Relaxed structures from a DFT study of these cases:
- the sublimation Zn2(C7H12NS2)4(s) → Zn2(C7H12NS2)4(g) (C7H12NS2 has SMILES S=C([S-])N1CCCCCC1); molecular crystal, 2 formula units per primitive cell
- the sublimation 1/2 Zn2(C7H12NS2)4(s) → ZnC14H24N2S4(g) (C7H12NS2 has SMILES S=C([S-])N1CCCCCC1); molecular crystal, 2 formula units per primitive cell
- solid Zn2(C7H12NS2)4 (C7H12NS2 has SMILES S=C([S-])N1CCCCCC1); molecular crystal, 2 formula units per primitive cell
- gaseous Zn2(C7H12NS2)4 (C7H12NS2 has SMILES S=C([S-])N1CCCCCC1); 2 formula units per primitive cell
- gaseous ZnC14H24N2S4, the monomer of Zn2(C7H12NS2)4 (C7H12NS2 has SMILES S=C([S-])N1CCCCCC1); 2 formula units per primitive cell

They can include metastable forms, forms that only their symmetry keeps from distorting, and reference structures, such as a clean host or a free molecule. Many lattices were held, and may come from another functional.

The crystal (Zn2(C7H12NS2)4), relaxed in rev-vdW-DF2 with the lattice free:
{"group": "P2_1/c", "cell": {"a": 10.917, "b": 10.237, "c": 17.312, "beta": 116.15}, "sites": [["C", "4e", 0.0026, 0.0858, 0.8684], ["C", "4e", 0.0215, 0.6219, 0.1044], ["C", "4e", 0.0283, 0.6878, 0.7026], ["C", "4e", 0.0633, 0.2057, 0.0116], ["C", "4e", 0.0962, 0.6867, 0.1928], ["C", "4e", 0.1148, 0.1288, 0.9561], ["C", "4e", 0.1413, 0.6665, 0.016], ["C", "4e", 0.3028, 0.1996, 0.7613], ["C", "4e", 0.3691, 0.1879, 0.3988], ["C", "4e", 0.4042, 0.5926, 0.6666], ["C", "4e", 0.4064, 0.2477, 0.7301], ["C", "4e", 0.4277, 0.079, 0.9004], ["C", "4e", 0.4788, 0.6516, 0.757], ["C", "4e", 0.4966, 0.5056, 0.6423], ["H", "4e", 0.0148, 0.1392, 0.0397], ["H", "4e", 0.0349, 0.5055, 0.3488], ["H", "4e", 0.059, 0.5218, 0.1055], ["H", "4e", 0.0687, 0.2139, 0.7956], ["H", "4e", 0.0888, 0.1152, 0.4147], ["H", "4e", 0.0918, 0.5614, 0.6257], ["H", "4e", 0.0927, 0.6436, 0.7657], ["H", "4e", 0.1009, 0.6155, 0.2421], ["H", "4e", 0.1489, 0.2454, 0.5653], ["H", "4e", 0.1684, 0.0422, 0.9943], ["H", "4e", 0.1932, 0.1855, 0.9466], ["H", "4e", 0.2027, 0.706, 0.2045], ["H", "4e", 0.212, 0.237, 0.2366], ["H", "4e", 0.2687, 0.0991, 0.7396], ["H", "4e", 0.3188, 0.533, 0.6652], ["H", "4e", 0.347, 0.0166, 0.9035], ["H", "4e", 0.3511, 0.2286, 0.161], ["H", "4e", 0.358, 0.6703, 0.6178], ["H", "4e", 0.4044, 0.7018, 0.7741], ["H", "4e", 0.431, 0.5479, 0.3003], ["H", "4e", 0.4363, 0.0702, 0.0958], ["H", "4e", 0.4494, 0.1597, 0.2638], ["H", "4e", 0.4798, 0.0704, 0.6966], ["H", "4e", 0.4989, 0.1061, 0.9664], ["N", "4e", 0.0393, 0.6945, 0.0366], ["N", "4e", 0.3644, 0.2015, 0.8561], ["S", "4e", 0.1566, 0.7425, 0.9316], ["S", "4e", 0.2623, 0.5488, 0.0724], ["S", "4e", 0.2846, 0.0504, 0.3435], ["S", "4e", 0.4541, 0.182, 0.5112], ["Zn", "4e", 0.3384, 0.5807, 0.9659]]}

A free molecule (28 C, 48 H, 4 N, 8 S and 2 Zn atoms), relaxed in rev-vdW-DF2:
90
pbc="F F F"
H -3.6 2.665 -5.86
H -2.17 1.85 -5.189
H -5.544 2.48 -3.854
H -4.912 3.534 -2.58
H 3.6 -2.665 5.86
H 2.17 -1.85 5.189
H 5.544 -2.48 3.854
H 4.912 -3.534 2.58
H -2.561 -4.064 -0.23
H -1.501 -5.488 -0.323
H 0.839 -4.537 -1.676
H 1.549 -3.5 -0.426
H 2.561 4.064 0.23
H 1.501 5.488 0.323
H -0.839 4.537 1.676
H -1.549 3.5 0.426
H -1.305 4.106 -4.421
H -1.314 3.857 -6.169
H -5.212 4.204 -5.564
H -5.972 4.941 -4.16
H 1.305 -4.106 4.421
H 1.314 -3.857 6.169
H 5.212 -4.204 5.564
H 5.972 -4.941 4.16
H -2.64 -4.933 1.982
H -1.508 -3.576 2.077
H 2.139 -5.722 0.083
H 0.509 -6.37 -0.067
H 2.64 4.933 -1.982
H 1.508 3.576 -2.077
H -2.139 5.722 -0.083
H -0.509 6.37 0.067
H -2.101 6.15 -5.502
H -3.257 5.262 -6.497
H -3.475 5.566 -3.443
H -4.325 6.534 -4.653
H 2.101 -6.15 5.502
H 3.257 -5.262 6.497
H 3.475 -5.566 3.443
H 4.325 -6.534 4.653
H -0.84 -6.579 1.97
H -0.618 -5.488 3.342
H 1.53 -5.935 2.331
H 1.148 -4.23 2.037
H 0.84 6.579 -1.97
H 0.618 5.488 -3.342
H -1.53 5.935 -2.331
H -1.148 4.23 -2.037
S -1.244 1.423 -2.908
S -3.612 1.921 -1.208
S 1.244 -1.423 2.908
S 3.612 -1.921 1.208
S -2.259 -1.614 -0.207
S -0.541 1.33 1.204
S 0.541 -1.33 -1.204
S 2.259 1.614 0.207
C -2.838 2.083 -2.733
C 2.838 -2.083 2.733
C -0.727 -2.323 -0.54
C 0.727 2.323 0.54
N -3.444 2.693 -3.776
N 3.444 -2.693 3.776
N -0.527 -3.638 -0.341
N 0.527 3.638 0.341
C -2.807 2.74 -5.098
C -4.792 3.263 -3.638
C 2.807 -2.74 5.098
C 4.792 -3.263 3.638
C -1.62 -4.494 0.138
C 0.783 -4.266 -0.605
C 1.62 4.494 -0.138
C -0.783 4.266 0.605
C -1.97 4.009 -5.295
C -5.029 4.493 -4.515
C 1.97 -4.009 5.295
C 5.029 -4.493 4.515
C -1.638 -4.593 1.669
C 1.078 -5.485 0.269
C 1.638 4.593 -1.669
C -1.078 5.485 -0.269
C -2.789 5.287 -5.495
C -3.899 5.535 -4.463
C 2.789 -5.287 5.495
C 3.899 -5.535 4.463
C -0.579 -5.538 2.24
C 0.856 -5.263 1.773
C 0.579 5.538 -2.24
C -0.856 5.263 -1.773
Zn -1.593 0.558 -0.758
Zn 1.593 -0.558 0.758

A free molecule (28 C, 48 H, 4 N, 8 S and 2 Zn atoms), relaxed in rev-vdW-DF2:
90
pbc="F F F"
H 1.88 -5.828 4.073
H 0.673 -4.563 3.748
H 2.86 -6.56 1.631
H 3.755 -5.146 1.046
H -1.88 5.828 -4.073
H -0.673 4.563 -3.748
H -2.86 6.56 -1.631
H -3.755 5.146 -1.046
H -3.287 1.347 -1.033
H -3.767 1.628 -2.714
H -1.825 0.126 -4.278
H -2.335 -1.523 -3.882
H 3.287 -1.347 1.033
H 3.767 -1.628 2.714
H 1.825 -0.126 4.278
H 2.335 1.523 3.882
H 2.427 -2.812 4.215
H 1.93 -3.751 5.625
H 4.026 -6.545 3.766
H 5.226 -6.271 2.51
H -2.427 2.812 -4.215
H -1.93 3.751 -5.625
H -4.026 6.545 -3.766
H -5.226 6.271 -2.51
H -5.608 0.929 -0.989
H -4.875 -0.679 -1.021
H -3.776 -0.684 -5.568
H -4.171 0.799 -4.711
H 5.608 -0.929 0.989
H 4.875 0.679 1.021
H 3.776 0.684 5.568
H 4.171 -0.799 4.711
H 4.414 -3.365 5.53
H 3.962 -5.067 5.641
H 4.806 -3.678 3.025
H 5.848 -4.642 4.077
H -4.414 3.365 -5.53
H -3.962 5.067 -5.641
H -4.806 3.678 -3.025
H -5.848 4.642 -4.077
H -6.188 0.843 -3.354
H -6.809 -0.606 -2.556
H -5.889 -1.22 -4.708
H -4.846 -1.924 -3.468
H 6.188 -0.843 3.354
H 6.809 0.606 2.556
H 5.889 1.22 4.708
H 4.846 1.924 3.468
S 0.435 -2.713 2.041
S 2.201 -3.666 -0.131
S -0.435 2.713 -2.041
S -2.201 3.666 0.131
S -0.609 -1.766 -2.101
S 1.82 0.267 -0.171
S -1.82 -0.267 0.171
S 0.609 1.766 2.101
C 1.683 -3.787 1.502
C -1.683 3.787 -1.502
C -1.795 -0.66 -1.527
C 1.795 0.66 1.527
N 2.225 -4.683 2.359
N -2.225 4.683 -2.359
N -2.69 -0.13 -2.378
N 2.69 0.13 2.378
C 1.75 -4.784 3.744
C 3.298 -5.592 1.94
C -1.75 4.784 -3.744
C -3.298 5.592 -1.94
C -3.683 0.857 -1.93
C -2.635 -0.466 -3.811
C 3.683 -0.857 1.93
C 2.635 0.466 3.811
C 2.488 -3.814 4.675
C 4.365 -5.807 3.018
C -2.488 3.814 -4.675
C -4.365 5.807 -3.018
C -5.046 0.226 -1.629
C -3.951 -0.273 -4.56
C 5.046 -0.226 1.629
C 3.951 0.273 4.56
C 3.944 -4.19 4.967
C 4.805 -4.523 3.74
C -3.944 4.19 -4.967
C -4.805 4.523 -3.74
C -5.878 -0.103 -2.869
C -5.164 -0.965 -3.918
C 5.878 0.103 2.869
C 5.164 0.965 3.918
Zn 0.597 -1.779 -0.109
Zn -0.597 1.779 0.109

A free molecule (14 C, 24 H, 2 N, 4 S and 1 Zn atoms), relaxed in rev-vdW-DF2:
45
pbc="F F F"
H -4.228 0.404 -2.563
H -5.035 1.986 -2.653
H -4.217 3.356 -0.401
H -2.489 3.653 -0.667
H 2.842 -4.533 2.776
H 1.154 -3.974 2.736
H 3.964 -3.649 0.416
H 4.012 -1.885 0.582
H -3.948 1.091 -4.841
H -2.384 1.32 -4.053
H -3.624 5.336 -1.863
H -4.806 4.254 -2.587
H 1.854 -1.935 4.082
H 1.899 -3.47 4.956
H 5.044 -3.977 2.574
H 5.901 -2.691 1.735
H -4.451 3.47 -4.812
H -2.84 3.241 -5.498
H -2.781 5.158 -4.043
H -1.835 3.896 -3.247
H 3.889 -2.024 5.439
H 4.323 -3.619 4.819
H 4.277 -1.06 3.11
H 5.703 -1.764 3.879
S -1.287 1.724 0.229
S -2.03 -0.442 -1.649
S -0.054 -1.979 1.766
S 1.884 -1.03 -0.262
C -2.277 1.172 -1.077
C 1.549 -2.016 1.118
N -3.212 1.967 -1.632
N 2.501 -2.792 1.672
Zn -0.374 -0.435 0.021
C -4.059 1.477 -2.727
C -3.419 3.346 -1.167
C 2.197 -3.641 2.832
C 3.871 -2.82 1.142
C -3.415 1.71 -4.099
C -3.744 4.328 -2.294
C 2.395 -2.894 4.156
C 4.944 -2.934 2.227
C -3.417 3.169 -4.56
C -2.862 4.178 -3.545
C 3.859 -2.655 4.536
C 4.724 -2.016 3.441

A free molecule (14 C, 24 H, 2 N, 4 S and 1 Zn atoms), relaxed in rev-vdW-DF2:
45
pbc="F F F"
H -1.652 1.094 -4.53
H -3.088 2.127 -4.708
H -4.498 1.837 -2.352
H -3.471 2.605 -1.127
H 3.232 -4.512 2.33
H 1.852 -4.421 1.211
H 4.512 -2.075 2.114
H 3.369 -0.914 2.813
H -0.809 3.135 -5.455
H -0.35 3.132 -3.749
H -4.648 4.358 -2.174
H -4.373 3.782 -3.813
H 0.385 -3.718 3.164
H 0.945 -5.394 3.202
H 4.358 -3.54 4.054
H 4.499 -1.887 4.638
H -2.603 4.738 -5.096
H -1.126 5.37 -4.362
H -2.969 5.831 -2.883
H -1.979 4.603 -2.085
H 1.061 -4.282 5.447
H 2.614 -4.927 4.908
H 1.82 -1.959 4.723
H 2.78 -2.694 6.011
S -1.971 0.866 -0.285
S -0.195 0.362 -2.601
S 0.329 -2.584 0.385
S 1.929 -0.166 0.984
C -1.619 1.107 -1.961
C 1.664 -1.859 1.211
N -2.425 1.847 -2.747
N 2.47 -2.595 2.001
Zn 0.023 -0.38 -0.379
C -2.129 2.018 -4.176
C -3.626 2.502 -2.21
C 2.251 -4.038 2.161
C 3.595 -1.986 2.725
C -1.213 3.22 -4.431
C -3.895 3.879 -2.822
C 1.28 -4.347 3.307
C 3.817 -2.58 4.118
C -1.891 4.582 -4.263
C -2.653 4.777 -2.945
C 1.865 -4.138 4.706
C 2.533 -2.776 4.94
